Relaxed structures: Pnnm CuSe2(010) on Fm-3m Au(111)

4 cells of CuSe2(010) on 10 of Au(111), with [100] along [1-21]; the film is strained by +0.6% and −2.8% in the plane and +1.9% along its normal. The learned potential PET-MAD placed the film on the substrate, for up to three pairs of terminations. DFT then relaxed up to 6 Å on each side of the interface, with the rest of the substrate held and the rest of the film rigid, and the same atoms of each slab alone.

The interface (50 Au, 16 Cu and 32 Se atoms), relaxed in r2SCAN+rVV10:
98
Lattice="0 5.0357 0 -14.5368 0 0 0 0 35.84" pbc="T T F"
Au -14.535 1.676 6.521
Au -11.628 1.676 6.521
Au -8.721 1.676 6.521
Au -5.813 1.676 6.521
Au -2.906 1.676 6.521
Au -13.082 4.194 6.521
Au -10.174 4.194 6.521
Au -7.267 4.194 6.521
Au -4.36 4.194 6.521
Au -1.452 4.194 6.521
Au -13.083 2.514 8.948
Au -10.176 2.514 8.948
Au -7.268 2.514 8.948
Au -4.361 2.514 8.948
Au -1.454 2.514 8.948
Au -11.629 5.032 8.948
Au -8.722 5.032 8.948
Au -5.814 5.032 8.948
Au -2.907 5.032 8.948
Au 0 5.032 8.948
Au -13.083 0.839 11.319
Au -10.176 0.839 11.319
Au -7.268 0.839 11.319
Au -4.361 0.839 11.319
Au -1.454 0.839 11.319
Au -11.629 3.357 11.319
Au -8.722 3.357 11.319
Au -5.815 3.357 11.319
Au -2.907 3.357 11.319
Au 0 3.357 11.319
Au -13.08 4.18 13.642
Au -11.609 1.679 13.667
Au -8.706 1.711 13.698
Au -5.812 1.727 13.703
Au -2.919 1.707 13.696
Au -0.012 1.676 13.665
Au -10.169 4.193 13.674
Au -7.265 4.219 13.686
Au -4.358 4.216 13.687
Au -1.455 4.19 13.67
Au -14.522 0.02 15.999
Au -11.633 0.026 16
Au -8.736 0.098 16.003
Au -5.807 0.132 15.993
Au -2.879 0.09 16.005
Au -13.082 2.492 16.034
Au -10.245 2.526 16.127
Au -1.375 2.52 16.117
Au -7.301 2.57 16.144
Au -4.305 2.567 16.146
Se -13.028 4.435 18.277
Se -9.339 4.346 18.373
Se -5.768 4.315 18.384
Se -2.189 4.351 18.366
Cu -11.208 2.911 19.158
Cu -7.57 2.875 19.214
Cu -3.958 2.876 19.211
Cu -0.319 2.908 19.155
Se -9.396 1.348 19.707
Se -5.764 1.323 19.732
Se -13.031 1.401 19.671
Se -2.132 1.351 19.704
Se -11.217 3.926 21.481
Se -7.58 3.903 21.526
Se -3.946 3.904 21.523
Se -0.308 3.926 21.477
Cu -13.032 0.493 22.151
Cu -9.403 0.484 22.172
Cu -5.762 0.473 22.193
Cu -2.123 0.484 22.17
Se -11.222 2.043 22.892
Se -7.584 2.021 22.922
Se -3.941 2.022 22.92
Se -0.305 2.044 22.89
Se -13.03 4.555 24.644
Se -9.396 4.555 24.644
Se -5.762 4.555 24.644
Se -2.128 4.555 24.644
Cu -11.216 2.991 25.375
Cu -7.582 2.991 25.375
Cu -3.948 2.991 25.375
Cu -0.313 2.991 25.375
Se -13.032 1.408 26.026
Se -9.397 1.408 26.026
Se -5.763 1.408 26.026
Se -2.129 1.408 26.026
Se -11.213 3.864 27.955
Se -7.579 3.864 27.955
Se -3.945 3.864 27.955
Se -0.31 3.864 27.955
Cu -13.032 0.513 28.332
Cu -9.398 0.513 28.332
Cu -5.764 0.513 28.332
Cu -2.13 0.513 28.332
Se -11.216 1.909 29.268
Se -7.582 1.909 29.268
Se -3.948 1.909 29.268
Se -0.314 1.909 29.268

The strained slab of Pnnm CuSe2(010) alone (16 Cu and 32 Se atoms), relaxed in r2SCAN+rVV10:
48
Lattice="0 5.0357 0 -14.5368 0 0 0 0 24" pbc="T T F"
Se -13.028 4.445 6.492
Se -9.395 4.444 6.493
Se -5.76 4.445 6.493
Se -2.126 4.445 6.493
Cu -11.212 3.055 7.421
Cu -7.577 3.055 7.421
Cu -3.943 3.055 7.421
Cu -0.309 3.056 7.421
Se -13.028 1.397 7.784
Se -9.394 1.396 7.786
Se -5.76 1.397 7.784
Se -2.126 1.397 7.785
Se -11.211 3.954 9.731
Se -7.576 3.954 9.731
Se -3.942 3.954 9.731
Se -0.307 3.954 9.731
Cu -13.028 0.491 10.418
Cu -9.394 0.494 10.408
Cu -5.759 0.491 10.416
Cu -2.125 0.492 10.412
Se -11.21 2.046 11.101
Se -7.577 2.047 11.101
Se -3.942 2.047 11.102
Se -0.308 2.047 11.102
Se -13.024 4.569 12.872
Se -9.39 4.569 12.872
Se -5.756 4.569 12.872
Se -2.122 4.569 12.872
Cu -11.21 3.005 13.602
Cu -7.576 3.005 13.602
Cu -3.942 3.005 13.602
Cu -0.307 3.005 13.602
Se -13.026 1.423 14.253
Se -9.391 1.423 14.253
Se -5.757 1.423 14.253
Se -2.123 1.423 14.253
Se -11.207 3.879 16.183
Se -7.573 3.879 16.183
Se -3.938 3.879 16.183
Se -0.304 3.879 16.183
Cu -13.026 0.527 16.559
Cu -9.392 0.527 16.559
Cu -5.758 0.527 16.559
Cu -2.124 0.527 16.559
Se -11.21 1.924 17.496
Se -7.576 1.924 17.496
Se -3.942 1.924 17.496
Se -0.307 1.924 17.496
